Relaxed structures from a DFT study of an adlayer of RuCp on Ru/Si-terminated CsCl-type RuSi(110)

They can include metastable forms and reference structures, such as a clean host or a free molecule. Learned potentials proposed many of the starting structures, and made any amorphous part.

A slab (C5H5Ru57Si56), relaxed in rev-vdW-DF2 with the first 56 atoms held:
123
Lattice="14.3579 0 0 -4.786 11.8446 0 0 0 27.5" pbc="T T F"
Si 3.59 0 6
Si 10.768 0 6
Ru 1.196 0.846 6
Ru 8.375 0.846 6
Si 5.982 1.692 6
Si 13.161 1.692 6
Ru 3.59 2.538 6
Ru 10.768 2.538 6
Si 1.196 3.384 6
Si 8.375 3.384 6
Ru -1.196 4.23 6
Ru 5.982 4.23 6
Si 3.59 5.076 6
Si 10.768 5.076 6
Ru 1.196 5.922 6
Ru 8.375 5.922 6
Si -1.196 6.768 6
Si 5.982 6.768 6
Ru 3.59 7.614 6
Ru 10.768 7.614 6
Si 1.197 8.46 6
Si 8.375 8.46 6
Ru -1.196 9.306 6
Ru 5.982 9.306 6
Si -3.59 10.152 6
Si 3.59 10.152 6
Ru 1.197 10.999 6
Ru 8.375 10.999 6
Si 0 0 8.072
Si 7.179 0 8.072
Ru 4.786 0.846 8.072
Ru 11.965 0.846 8.072
Si 2.393 1.692 8.072
Si 9.572 1.692 8.072
Ru 0 2.538 8.072
Ru 7.179 2.538 8.072
Si 4.786 3.384 8.072
Si 11.965 3.384 8.072
Ru 2.393 4.23 8.072
Ru 9.572 4.23 8.072
Si 0 5.076 8.072
Si 7.179 5.076 8.072
Ru -2.393 5.922 8.072
Ru 4.786 5.922 8.072
Si 2.393 6.768 8.072
Si 9.572 6.768 8.072
Ru 0 7.614 8.072
Ru 7.179 7.614 8.072
Si -2.393 8.46 8.072
Si 4.786 8.46 8.072
Ru 2.393 9.306 8.072
Ru 9.572 9.306 8.072
Si 0 10.152 8.072
Si 7.179 10.152 8.072
Ru -2.393 10.999 8.072
Ru 4.786 10.999 8.072
Ru 10.745 2.535 10.044
Ru 1.181 0.835 10.08
Ru 8.367 0.833 10.095
Ru 3.582 2.537 10.085
Ru -1.206 4.236 10.091
Ru 5.986 4.224 10.08
Ru 1.197 5.919 10.078
Ru 8.394 5.905 10.062
Ru 3.581 7.621 10.1
Ru 10.757 7.623 10.083
Ru -1.2 9.304 10.09
Ru 5.983 9.266 10.089
Ru 1.194 10.997 10.08
Ru 8.343 11 10.11
Si 10.761 0.003 10.198
Si 5.98 1.686 10.181
Si 13.173 1.714 10.164
Si 1.2 3.387 10.182
Si 8.381 3.378 10.18
Si 3.578 5.069 10.183
Si 10.771 5.071 10.181
Si -1.204 6.776 10.184
Si 5.977 6.754 10.172
Si 1.19 8.458 10.175
Si -3.601 10.145 10.189
Si 3.6 10.155 10.209
Si -1.197 11.843 10.182
Si 8.352 8.436 10.25
Ru 4.781 0.851 12.121
Ru 11.975 1.012 12.107
Ru 7.176 2.533 12.119
Ru 0.027 2.554 12.121
Ru 2.374 4.231 12.127
Ru 9.601 4.209 12.119
Ru 4.763 5.887 12.105
Ru 11.949 5.955 12.123
Ru 0.006 7.598 12.12
Ru 2.344 9.316 12.125
Ru 9.582 9.324 12.148
Ru -2.399 11.011 12.119
Ru 4.826 10.998 12.136
Si 9.556 1.675 12.242
Si 9.539 6.756 12.231
Ru 7.156 7.448 12.172
Si 0.04 0.06 12.333
Si 2.412 1.705 12.305
Si 4.762 3.361 12.293
Si 7.208 5.024 12.266
Si -0.021 5.079 12.305
Si 2.391 6.758 12.3
Si 4.618 8.404 12.347
Si -2.366 8.493 12.313
Si -0.043 10.146 12.294
Si 2.426 11.841 12.267
Si 12.047 3.503 12.367
Si 7.391 10.512 12.375
Ru 6.323 9.116 13.862
H 4.073 8.24 15.6
H 4.621 10.887 15.59
C 5.064 8.685 15.658
C 5.353 10.087 15.665
H 6.418 6.887 15.838
C 6.304 7.966 15.782
C 7.355 8.932 15.826
C 6.766 10.245 15.75
H 7.307 11.188 15.768
H 8.418 8.716 15.903

A slab (C5H5Ru57Si56), relaxed in rev-vdW-DF2 with the first 56 atoms held:
123
Lattice="14.3579 0 0 -4.786 11.8446 0 0 0 27.5" pbc="T T F"
Si 3.59 0 6
Si 10.768 0 6
Ru 1.196 0.846 6
Ru 8.375 0.846 6
Si 5.982 1.692 6
Si 13.161 1.692 6
Ru 3.59 2.538 6
Ru 10.768 2.538 6
Si 1.196 3.384 6
Si 8.375 3.384 6
Ru -1.196 4.23 6
Ru 5.982 4.23 6
Si 3.59 5.076 6
Si 10.768 5.076 6
Ru 1.196 5.922 6
Ru 8.375 5.922 6
Si -1.196 6.768 6
Si 5.982 6.768 6
Ru 3.59 7.614 6
Ru 10.768 7.614 6
Si 1.197 8.46 6
Si 8.375 8.46 6
Ru -1.196 9.306 6
Ru 5.982 9.306 6
Si -3.59 10.152 6
Si 3.59 10.152 6
Ru 1.197 10.999 6
Ru 8.375 10.999 6
Si 0 0 8.072
Si 7.179 0 8.072
Ru 4.786 0.846 8.072
Ru 11.965 0.846 8.072
Si 2.393 1.692 8.072
Si 9.572 1.692 8.072
Ru 0 2.538 8.072
Ru 7.179 2.538 8.072
Si 4.786 3.384 8.072
Si 11.965 3.384 8.072
Ru 2.393 4.23 8.072
Ru 9.572 4.23 8.072
Si 0 5.076 8.072
Si 7.179 5.076 8.072
Ru -2.393 5.922 8.072
Ru 4.786 5.922 8.072
Si 2.393 6.768 8.072
Si 9.572 6.768 8.072
Ru 0 7.614 8.072
Ru 7.179 7.614 8.072
Si -2.393 8.46 8.072
Si 4.786 8.46 8.072
Ru 2.393 9.306 8.072
Ru 9.572 9.306 8.072
Si 0 10.152 8.072
Si 7.179 10.152 8.072
Ru -2.393 10.999 8.072
Ru 4.786 10.999 8.072
Ru 8.354 0.843 10.046
Ru 1.19 0.845 10.085
Ru 3.593 2.533 10.08
Ru 10.76 2.544 10.091
Ru -1.195 4.227 10.078
Ru 6 4.214 10.063
Ru 1.188 5.929 10.101
Ru 8.364 5.93 10.083
Ru 3.591 7.575 10.089
Ru 10.765 7.612 10.09
Ru -1.199 9.306 10.079
Ru 5.951 9.307 10.11
Ru 1.188 10.987 10.095
Ru 8.361 10.988 10.079
Si 10.78 0.021 10.164
Si 5.988 1.687 10.18
Si 13.165 1.695 10.182
Si 1.186 3.377 10.183
Si 8.378 3.379 10.181
Si 3.585 5.062 10.174
Si 10.761 5.083 10.184
Si 5.961 6.745 10.249
Si -1.203 6.766 10.174
Si 1.207 8.464 10.208
Si 8.365 8.453 10.188
Si -3.59 10.152 10.182
Si 3.582 10.155 10.198
Si -1.199 11.839 10.181
Ru 4.783 0.843 12.119
Ru 11.991 0.862 12.121
Ru -0.019 2.539 12.128
Ru 7.207 2.518 12.119
Ru 2.372 4.195 12.106
Ru 9.557 4.262 12.123
Ru 11.97 5.906 12.12
Ru -0.052 7.625 12.124
Ru 7.192 7.631 12.147
Ru 2.43 9.307 12.135
Ru 9.565 9.32 12.119
Ru -2.397 11.003 12.121
Ru 4.798 11.158 12.107
Si 7.145 5.064 12.232
Ru 4.762 5.768 12.174
Si 2.378 11.828 12.243
Si 0.019 0.013 12.305
Si 2.369 1.669 12.293
Si 4.816 3.339 12.265
Si 11.943 3.387 12.304
Si -0.004 5.066 12.301
Si 2.217 6.71 12.346
Si 9.601 6.801 12.313
Si -2.439 8.454 12.296
Si 0.032 10.15 12.266
Si 7.217 10.211 12.333
Si 9.651 1.807 12.362
Si 4.996 8.808 12.37
Ru 3.911 7.425 13.865
H 1.597 6.707 15.589
C 2.982 8.476 15.65
H 2.299 9.317 15.558
C 2.612 7.093 15.651
C 4.401 8.552 15.743
C 3.808 6.305 15.8
C 4.912 7.207 15.841
H 4.996 9.462 15.754
H 3.856 5.222 15.868
H 5.96 6.931 15.934

A slab (C10H10Ru58Si56), relaxed in rev-vdW-DF2 with the first 56 atoms held:
134
Lattice="14.3579 0 0 -4.786 11.8446 0 0 0 27.5" pbc="T T F"
Si 3.59 0 6
Si 10.768 0 6
Ru 1.196 0.846 6
Ru 8.375 0.846 6
Si 5.982 1.692 6
Si 13.161 1.692 6
Ru 3.59 2.538 6
Ru 10.768 2.538 6
Si 1.196 3.384 6
Si 8.375 3.384 6
Ru -1.196 4.23 6
Ru 5.982 4.23 6
Si 3.59 5.076 6
Si 10.768 5.076 6
Ru 1.196 5.922 6
Ru 8.375 5.922 6
Si -1.196 6.768 6
Si 5.982 6.768 6
Ru 3.59 7.614 6
Ru 10.768 7.614 6
Si 1.197 8.46 6
Si 8.375 8.46 6
Ru -1.196 9.306 6
Ru 5.982 9.306 6
Si -3.59 10.152 6
Si 3.59 10.152 6
Ru 1.197 10.999 6
Ru 8.375 10.999 6
Si 0 0 8.072
Si 7.179 0 8.072
Ru 4.786 0.846 8.072
Ru 11.965 0.846 8.072
Si 2.393 1.692 8.072
Si 9.572 1.692 8.072
Ru 0 2.538 8.072
Ru 7.179 2.538 8.072
Si 4.786 3.384 8.072
Si 11.965 3.384 8.072
Ru 2.393 4.23 8.072
Ru 9.572 4.23 8.072
Si 0 5.076 8.072
Si 7.179 5.076 8.072
Ru -2.393 5.922 8.072
Ru 4.786 5.922 8.072
Si 2.393 6.768 8.072
Si 9.572 6.768 8.072
Ru 0 7.614 8.072
Ru 7.179 7.614 8.072
Si -2.393 8.46 8.072
Si 4.786 8.46 8.072
Ru 2.393 9.306 8.072
Ru 9.572 9.306 8.072
Si 0 10.152 8.072
Si 7.179 10.152 8.072
Ru -2.393 10.999 8.072
Ru 4.786 10.999 8.072
Ru 1.196 0.843 10.09
Ru 8.386 0.821 10.07
Ru 10.778 2.529 10.077
Ru 3.549 2.554 10.088
Ru -1.187 4.239 10.077
Ru 5.968 4.203 10.115
Ru 8.363 5.883 10.056
Ru 1.209 5.962 10.057
Ru 3.604 7.641 10.115
Ru 10.759 7.605 10.077
Ru -1.206 9.316 10.077
Ru 6.023 9.29 10.088
Ru 1.186 11.024 10.07
Ru 8.376 11.001 10.09
Si 3.604 0.019 10.204
Si 5.981 1.692 10.201
Si 13.159 1.685 10.167
Si 1.187 3.389 10.171
Si 8.402 3.378 10.156
Si 10.771 5.068 10.176
Si -1.2 6.777 10.176
Si 1.17 8.467 10.156
Si 8.385 8.456 10.171
Si -3.587 10.159 10.167
Si 3.59 10.153 10.201
Si 5.968 11.825 10.204
Si 3.569 5.069 10.259
Si 6.004 6.776 10.259
Ru 11.974 0.849 12.119
Ru 4.795 0.895 12.137
Ru -0.038 2.528 12.104
Ru 7.332 2.505 12.106
Ru 9.61 4.22 12.116
Ru -2.393 5.922 12.115
Ru -0.038 7.624 12.116
Ru 2.239 9.34 12.106
Ru 9.61 9.317 12.104
Ru 4.777 10.949 12.137
Ru -2.402 10.995 12.119
Si 7.179 0 12.205
Ru 2.225 4.275 12.167
Ru 4.787 5.923 12.168
Ru 7.349 7.569 12.167
Si 0 0 12.311
Si 2.305 1.593 12.336
Si 9.654 1.645 12.319
Si 11.959 3.394 12.305
Si -0.051 5.101 12.27
Si 7.251 5.1 12.274
Si 2.321 6.744 12.274
Si 9.624 6.744 12.27
Si -2.387 8.45 12.305
Si -0.083 10.199 12.319
Si 7.267 10.25 12.337
Si 5.186 3.468 12.392
Si 4.383 8.377 12.392
Ru 3.535 2.927 13.889
Ru 6.035 8.915 13.889
H 2.028 0.953 15.534
H 7.582 10.854 15.538
H 4.725 0.797 15.62
C 2.71 1.794 15.635
C 6.882 10.027 15.637
H 4.89 11.067 15.621
C 4.139 1.709 15.693
C 5.455 10.142 15.692
C 4.655 3.033 15.82
C 2.334 3.175 15.769
H 1.319 3.564 15.785
H 8.235 8.228 15.785
C 7.229 8.638 15.768
C 4.911 8.83 15.818
H 5.705 3.307 15.88
C 3.535 3.941 15.867
C 6.011 7.898 15.865
H 3.855 8.577 15.877
H 3.595 5.022 15.966
H 5.929 6.818 15.961

A slab (C10H10Ru58Si56), relaxed in rev-vdW-DF2 with the first 56 atoms held:
134
Lattice="14.3579 0 0 -4.786 11.8446 0 0 0 27.5" pbc="T T F"
Si 3.59 0 6
Si 10.768 0 6
Ru 1.196 0.846 6
Ru 8.375 0.846 6
Si 5.982 1.692 6
Si 13.161 1.692 6
Ru 3.59 2.538 6
Ru 10.768 2.538 6
Si 1.196 3.384 6
Si 8.375 3.384 6
Ru -1.196 4.23 6
Ru 5.982 4.23 6
Si 3.59 5.076 6
Si 10.768 5.076 6
Ru 1.196 5.922 6
Ru 8.375 5.922 6
Si -1.196 6.768 6
Si 5.982 6.768 6
Ru 3.59 7.614 6
Ru 10.768 7.614 6
Si 1.197 8.46 6
Si 8.375 8.46 6
Ru -1.196 9.306 6
Ru 5.982 9.306 6
Si -3.59 10.152 6
Si 3.59 10.152 6
Ru 1.197 10.999 6
Ru 8.375 10.999 6
Si 0 0 8.072
Si 7.179 0 8.072
Ru 4.786 0.846 8.072
Ru 11.965 0.846 8.072
Si 2.393 1.692 8.072
Si 9.572 1.692 8.072
Ru 0 2.538 8.072
Ru 7.179 2.538 8.072
Si 4.786 3.384 8.072
Si 11.965 3.384 8.072
Ru 2.393 4.23 8.072
Ru 9.572 4.23 8.072
Si 0 5.076 8.072
Si 7.179 5.076 8.072
Ru -2.393 5.922 8.072
Ru 4.786 5.922 8.072
Si 2.393 6.768 8.072
Si 9.572 6.768 8.072
Ru 0 7.614 8.072
Ru 7.179 7.614 8.072
Si -2.393 8.46 8.072
Si 4.786 8.46 8.072
Ru 2.393 9.306 8.072
Ru 9.572 9.306 8.072
Si 0 10.152 8.072
Si 7.179 10.152 8.072
Ru -2.393 10.999 8.072
Ru 4.786 10.999 8.072
Ru 6.005 9.343 10.048
Ru 1.245 0.833 10.065
Ru 8.38 0.852 10.09
Ru 3.603 2.553 10.103
Ru 10.772 2.555 10.076
Ru -1.18 4.199 10.064
Ru 6 4.244 10.08
Ru 1.197 5.92 10.059
Ru 8.387 5.961 10.103
Ru 3.591 7.635 10.088
Ru 10.818 7.609 10.089
Ru -1.191 9.313 10.091
Ru 1.194 11.007 10.071
Ru 8.406 11.023 10.121
Si 10.752 0.003 10.173
Si 5.986 1.693 10.182
Si 13.168 1.683 10.198
Si 1.188 3.365 10.191
Si 8.39 3.391 10.185
Si 3.593 5.085 10.162
Si -1.181 6.757 10.165
Si 5.96 6.767 10.157
Si 1.202 8.468 10.174
Si 8.375 8.466 10.202
Si -3.6 10.142 10.233
Si 3.588 10.157 10.183
Si -1.188 11.839 10.193
Si 10.798 5.09 10.251
Ru 4.813 0.845 12.123
Ru 11.872 0.855 12.121
Ru 0.009 2.485 12.122
Ru 7.169 2.56 12.118
Ru 9.54 4.226 12.144
Ru 2.397 4.302 12.104
Ru 4.76 5.916 12.116
Ru 0.041 7.616 12.095
Ru 6.991 7.659 12.111
Ru 2.365 9.348 12.125
Ru 4.762 10.975 12.123
Si 11.99 3.393 12.201
Si 0.024 5.003 12.228
Ru -2.224 5.874 12.166
Ru 9.537 9.238 12.15
Ru -2.403 11.016 12.178
Si 7.212 0.032 12.302
Si 9.489 1.661 12.347
Si 2.533 1.889 12.306
Si 4.791 3.405 12.315
Si 2.43 6.842 12.33
Si -2.3 8.57 12.311
Si -0.056 10.141 12.258
Si 7.147 10.148 12.256
Si 7.094 5.049 12.351
Si 9.111 6.66 12.389
Si 4.629 8.437 12.393
Si 9.29 11.707 12.435
Ru 10.805 7.188 13.84
Ru 1.371 0.66 13.953
H -0.371 2.756 15.24
H 2.303 3.167 15.255
C 0.387 2.019 15.491
C 1.799 2.231 15.491
H -2.033 9.082 15.518
C -2.738 8.258 15.613
H 9.616 9.287 15.585
C -2.389 6.867 15.731
C 10.191 8.369 15.662
C 0.148 0.654 15.831
C 10.753 6.124 15.8
H -1.381 6.462 15.754
H 8.597 6.794 15.798
C 9.652 7.054 15.758
H 13.53 0.179 15.903
C 2.44 1.005 15.887
H 10.666 5.043 15.87
H 3.51 0.854 16.001
C 1.421 0.028 16.09
H -3.213 10.853 16.425

A slab (C10H10Ru58Si56), relaxed in rev-vdW-DF2 with the first 56 atoms held:
134
Lattice="14.3579 0 0 -4.786 11.8446 0 0 0 27.5" pbc="T T F"
Si 3.59 0 6
Si 10.768 0 6
Ru 1.196 0.846 6
Ru 8.375 0.846 6
Si 5.982 1.692 6
Si 13.161 1.692 6
Ru 3.59 2.538 6
Ru 10.768 2.538 6
Si 1.196 3.384 6
Si 8.375 3.384 6
Ru -1.196 4.23 6
Ru 5.982 4.23 6
Si 3.59 5.076 6
Si 10.768 5.076 6
Ru 1.196 5.922 6
Ru 8.375 5.922 6
Si -1.196 6.768 6
Si 5.982 6.768 6
Ru 3.59 7.614 6
Ru 10.768 7.614 6
Si 1.197 8.46 6
Si 8.375 8.46 6
Ru -1.196 9.306 6
Ru 5.982 9.306 6
Si -3.59 10.152 6
Si 3.59 10.152 6
Ru 1.197 10.999 6
Ru 8.375 10.999 6
Si 0 0 8.072
Si 7.179 0 8.072
Ru 4.786 0.846 8.072
Ru 11.965 0.846 8.072
Si 2.393 1.692 8.072
Si 9.572 1.692 8.072
Ru 0 2.538 8.072
Ru 7.179 2.538 8.072
Si 4.786 3.384 8.072
Si 11.965 3.384 8.072
Ru 2.393 4.23 8.072
Ru 9.572 4.23 8.072
Si 0 5.076 8.072
Si 7.179 5.076 8.072
Ru -2.393 5.922 8.072
Ru 4.786 5.922 8.072
Si 2.393 6.768 8.072
Si 9.572 6.768 8.072
Ru 0 7.614 8.072
Ru 7.179 7.614 8.072
Si -2.393 8.46 8.072
Si 4.786 8.46 8.072
Ru 2.393 9.306 8.072
Ru 9.572 9.306 8.072
Si 0 10.152 8.072
Si 7.179 10.152 8.072
Ru -2.393 10.999 8.072
Ru 4.786 10.999 8.072
Ru 5.98 4.229 10.029
Ru 1.186 0.842 10.066
Ru 8.383 0.869 10.107
Ru 3.574 2.543 10.094
Ru 10.805 2.518 10.081
Ru -1.2 4.228 10.115
Ru 1.152 5.937 10.081
Ru 8.387 5.914 10.095
Ru 3.576 7.588 10.106
Ru 10.775 7.615 10.066
Ru -1.195 9.337 10.066
Ru 5.961 9.299 10.09
Ru 1.213 11.003 10.089
Ru 8.371 10.964 10.065
Si 3.581 0.006 10.175
Si 10.795 0.007 10.242
Si 5.962 1.684 10.164
Si 13.169 1.687 10.165
Si 1.21 3.404 10.196
Si 8.368 3.385 10.195
Si 3.598 5.077 10.194
Si 10.756 5.056 10.196
Si -1.204 6.775 10.166
Si 6.004 6.776 10.163
Si 1.172 8.452 10.244
Si 8.385 8.455 10.175
Si -3.589 10.152 10.181
Si 3.59 10.153 10.196
Ru 4.763 0.828 12.117
Ru 0.037 2.513 12.105
Ru 7.038 2.579 12.108
Ru 9.567 4.167 12.134
Ru 2.403 4.297 12.132
Ru 4.932 5.886 12.107
Ru 11.931 5.95 12.106
Ru 7.206 7.635 12.117
Ru 2.406 9.319 12.143
Ru 9.593 9.274 12.12
Ru -2.41 11.033 12.12
Ru 4.779 10.99 12.143
Ru 12.11 0.811 12.172
Ru -0.14 7.651 12.174
Si -0.02 10.136 12.248
Si 7.203 10.171 12.249
Si 2.436 1.758 12.299
Si 4.672 3.369 12.297
Si 7.3 5.095 12.304
Si 9.533 6.705 12.298
Si -2.397 8.529 12.267
Si 9.582 11.778 12.265
Si 9.187 1.603 12.357
Si 12.057 3.501 12.36
Si -0.084 4.963 12.353
Si 2.788 6.866 12.369
Si 4.852 8.477 12.354
Si 2.333 11.833 12.352
Ru 10.82 2.146 13.891
Ru 1.149 6.312 13.893
H 2.698 4.341 15.549
H 0.012 4.179 15.614
H 9.402 4.197 15.563
H 12.094 4.175 15.638
H 8.532 1.64 15.729
C 9.569 1.967 15.743
C 10.025 3.313 15.667
C 11.456 3.296 15.691
C 0.587 5.099 15.677
C 2.015 5.179 15.661
H 3.391 6.949 15.747
C 11.891 1.931 15.844
C 0.06 6.431 15.846
C 2.378 6.553 15.753
H 10.707 0.026 15.942
C 10.724 1.11 15.858
H 12.919 1.586 15.926
H -0.989 6.704 15.925
C 1.167 7.329 15.872
H 1.112 8.41 15.97

A slab (C10H10Ru58Si56), relaxed in rev-vdW-DF2 with the first 56 atoms held:
134
Lattice="14.3579 0 0 -4.786 11.8446 0 0 0 27.5" pbc="T T F"
Si 3.59 0 6
Si 10.768 0 6
Ru 1.196 0.846 6
Ru 8.375 0.846 6
Si 5.982 1.692 6
Si 13.161 1.692 6
Ru 3.59 2.538 6
Ru 10.768 2.538 6
Si 1.196 3.384 6
Si 8.375 3.384 6
Ru -1.196 4.23 6
Ru 5.982 4.23 6
Si 3.59 5.076 6
Si 10.768 5.076 6
Ru 1.196 5.922 6
Ru 8.375 5.922 6
Si -1.196 6.768 6
Si 5.982 6.768 6
Ru 3.59 7.614 6
Ru 10.768 7.614 6
Si 1.197 8.46 6
Si 8.375 8.46 6
Ru -1.196 9.306 6
Ru 5.982 9.306 6
Si -3.59 10.152 6
Si 3.59 10.152 6
Ru 1.197 10.999 6
Ru 8.375 10.999 6
Si 0 0 8.072
Si 7.179 0 8.072
Ru 4.786 0.846 8.072
Ru 11.965 0.846 8.072
Si 2.393 1.692 8.072
Si 9.572 1.692 8.072
Ru 0 2.538 8.072
Ru 7.179 2.538 8.072
Si 4.786 3.384 8.072
Si 11.965 3.384 8.072
Ru 2.393 4.23 8.072
Ru 9.572 4.23 8.072
Si 0 5.076 8.072
Si 7.179 5.076 8.072
Ru -2.393 5.922 8.072
Ru 4.786 5.922 8.072
Si 2.393 6.768 8.072
Si 9.572 6.768 8.072
Ru 0 7.614 8.072
Ru 7.179 7.614 8.072
Si -2.393 8.46 8.072
Si 4.786 8.46 8.072
Ru 2.393 9.306 8.072
Ru 9.572 9.306 8.072
Si 0 10.152 8.072
Si 7.179 10.152 8.072
Ru -2.393 10.999 8.072
Ru 4.786 10.999 8.072
Ru 5.941 4.216 10.04
Ru 1.188 0.81 10.075
Ru 8.335 0.851 10.104
Ru 3.558 2.506 10.118
Ru 10.752 2.537 10.07
Ru -1.208 4.228 10.087
Ru 1.191 5.91 10.068
Ru 8.357 5.926 10.088
Ru 3.608 7.595 10.057
Ru 10.765 7.606 10.076
Ru -1.21 9.301 10.089
Ru 5.969 9.318 10.084
Ru 1.18 10.95 10.083
Ru 8.367 10.993 10.104
Si 3.599 0.001 10.237
Si 5.977 1.697 10.195
Si 13.166 1.697 10.196
Si 1.19 3.37 10.199
Si 8.393 3.412 10.155
Si 3.605 5.082 10.168
Si 10.775 5.084 10.181
Si -1.207 6.759 10.179
Si 5.991 6.767 10.178
Si 1.196 8.436 10.165
Si 8.373 8.468 10.186
Si -3.584 10.149 10.194
Si 3.557 10.129 10.249
Si 5.952 11.834 10.172
Ru 4.878 0.856 12.149
Ru 11.881 0.858 12.1
Ru 0 2.548 12.126
Ru 7.206 2.739 12.105
Ru 2.42 4.291 12.109
Ru 9.597 4.261 12.118
Ru 4.846 5.919 12.118
Ru 11.957 5.931 12.128
Ru -0.016 7.584 12.095
Ru 7.163 7.66 12.123
Ru 9.585 9.272 12.122
Ru 4.772 11.013 12.147
Si 4.755 8.459 12.239
Ru 2.371 9.132 12.165
Ru -2.406 11.011 12.18
Si 4.804 3.407 12.253
Si 11.996 3.399 12.256
Si -0.015 5.048 12.255
Si 2.453 6.748 12.28
Si 9.547 6.759 12.312
Si -2.36 8.488 12.265
Si -0.14 10.1 12.31
Si 7.161 10.168 12.328
Si 9.328 11.77 12.312
Si 7.427 0.414 12.405
Si 9.586 1.779 12.367
Si 2.615 1.884 12.406
Si 7.287 5.221 12.411
Ru 1.587 10.816 13.838
Ru 1.286 0.66 13.939
H -0.505 2.734 15.203
H 13.086 0.149 15.364
C 14.091 0.528 15.544
C 0.135 1.896 15.463
H -0.79 10.274 15.498
H 5.024 0.946 15.614
C 0.262 10.535 15.601
C 5.586 0.017 15.68
C 1.532 1.961 15.747
H 1.265 8.517 15.715
C 1.352 9.6 15.716
H 7.705 0.738 15.827
H 2.14 2.863 15.753
C 2.558 10.352 15.794
C 2.216 11.755 15.773
H 3.563 9.945 15.864
C -3.911 11.587 15.931
C 1.984 0.63 16.058
H -3.905 10.514 16.106
H 2.988 0.358 16.368

A slab (C15H15Ru59Si56), relaxed in rev-vdW-DF2 with the first 56 atoms held:
145
Lattice="14.3579 0 0 -4.786 11.8446 0 0 0 27.5" pbc="T T F"
Si 3.59 0 6
Si 10.768 0 6
Ru 1.196 0.846 6
Ru 8.375 0.846 6
Si 5.982 1.692 6
Si 13.161 1.692 6
Ru 3.59 2.538 6
Ru 10.768 2.538 6
Si 1.196 3.384 6
Si 8.375 3.384 6
Ru -1.196 4.23 6
Ru 5.982 4.23 6
Si 3.59 5.076 6
Si 10.768 5.076 6
Ru 1.196 5.922 6
Ru 8.375 5.922 6
Si -1.196 6.768 6
Si 5.982 6.768 6
Ru 3.59 7.614 6
Ru 10.768 7.614 6
Si 1.197 8.46 6
Si 8.375 8.46 6
Ru -1.196 9.306 6
Ru 5.982 9.306 6
Si -3.59 10.152 6
Si 3.59 10.152 6
Ru 1.197 10.999 6
Ru 8.375 10.999 6
Si 0 0 8.072
Si 7.179 0 8.072
Ru 4.786 0.846 8.072
Ru 11.965 0.846 8.072
Si 2.393 1.692 8.072
Si 9.572 1.692 8.072
Ru 0 2.538 8.072
Ru 7.179 2.538 8.072
Si 4.786 3.384 8.072
Si 11.965 3.384 8.072
Ru 2.393 4.23 8.072
Ru 9.572 4.23 8.072
Si 0 5.076 8.072
Si 7.179 5.076 8.072
Ru -2.393 5.922 8.072
Ru 4.786 5.922 8.072
Si 2.393 6.768 8.072
Si 9.572 6.768 8.072
Ru 0 7.614 8.072
Ru 7.179 7.614 8.072
Si -2.393 8.46 8.072
Si 4.786 8.46 8.072
Ru 2.393 9.306 8.072
Ru 9.572 9.306 8.072
Si 0 10.152 8.072
Si 7.179 10.152 8.072
Ru -2.393 10.999 8.072
Ru 4.786 10.999 8.072
Ru 1.221 0.815 10.059
Ru 8.343 0.851 10.098
Ru 3.583 2.527 10.109
Ru 10.753 2.547 10.083
Ru -1.189 4.196 10.057
Ru 5.967 4.239 10.052
Ru 1.199 5.91 10.064
Ru 8.373 5.959 10.102
Ru 3.603 7.614 10.056
Ru 10.807 7.599 10.091
Ru -1.216 9.324 10.104
Ru 5.979 9.342 10.066
Ru 1.184 10.96 10.081
Ru 8.389 11.005 10.114
Si 3.605 0.006 10.223
Si 5.983 1.701 10.191
Si 13.172 1.683 10.192
Si 1.194 3.354 10.188
Si 8.409 3.422 10.159
Si 3.599 5.079 10.157
Si 10.814 5.096 10.248
Si -1.195 6.752 10.159
Si 5.968 6.763 10.154
Si 1.2 8.453 10.152
Si 8.368 8.476 10.199
Si -3.598 10.145 10.226
Si 3.561 10.138 10.244
Si 5.951 11.841 10.172
Ru 4.862 0.862 12.144
Ru 11.876 0.854 12.105
Ru 0.014 2.504 12.114
Ru 7.213 2.722 12.097
Ru 2.412 4.278 12.105
Ru 9.576 4.275 12.143
Ru 4.78 5.918 12.109
Ru 0.01 7.609 12.066
Ru 7.017 7.671 12.11
Ru 9.555 9.245 12.147
Ru 4.765 11.014 12.146
Si 12.001 3.394 12.212
Si 0.039 5.002 12.219
Ru -2.21 5.866 12.175
Ru 2.348 9.171 12.17
Ru -2.42 11.054 12.194
Si 4.806 3.404 12.254
Si 2.427 6.766 12.28
Si 4.662 8.464 12.268
Si -2.304 8.582 12.324
Si -0.156 10.113 12.341
Si 7.155 10.164 12.28
Si 7.416 0.39 12.378
Si 9.582 1.774 12.401
Si 2.589 1.872 12.386
Si 7.138 5.163 12.424
Si 9.16 6.708 12.368
Si 9.295 11.721 12.38
Ru 10.828 7.186 13.856
Ru 1.574 10.843 13.859
Ru 1.275 0.671 13.976
H 0.055 3.211 15.054
H 13.004 0.917 15.345
C 0.45 2.255 15.388
C -0.291 1.044 15.541
H -2.742 9.48 15.508
H 4.899 0.942 15.595
C -3.093 8.458 15.628
H -0.718 10.207 15.605
C 5.535 0.065 15.679
C 6.958 0.067 15.741
H 7.598 0.946 15.74
C 1.813 1.982 15.715
H 2.629 2.701 15.682
C -2.27 7.28 15.726
H -1.183 7.255 15.698
C 9.894 8.056 15.728
H 9.026 8.709 15.68
C 0.312 10.544 15.67
C 11.224 6.153 15.801
C 9.862 6.636 15.803
H 1.469 8.61 15.832
C 1.469 9.696 15.787
C 2.618 10.541 15.806
H 11.528 5.111 15.866
H 8.969 6.018 15.855
H 3.652 10.212 15.861
C 0.607 0.029 16.015
C 1.911 0.603 16.119
H 9.903 10.853 16.266
H 2.804 0.109 16.49
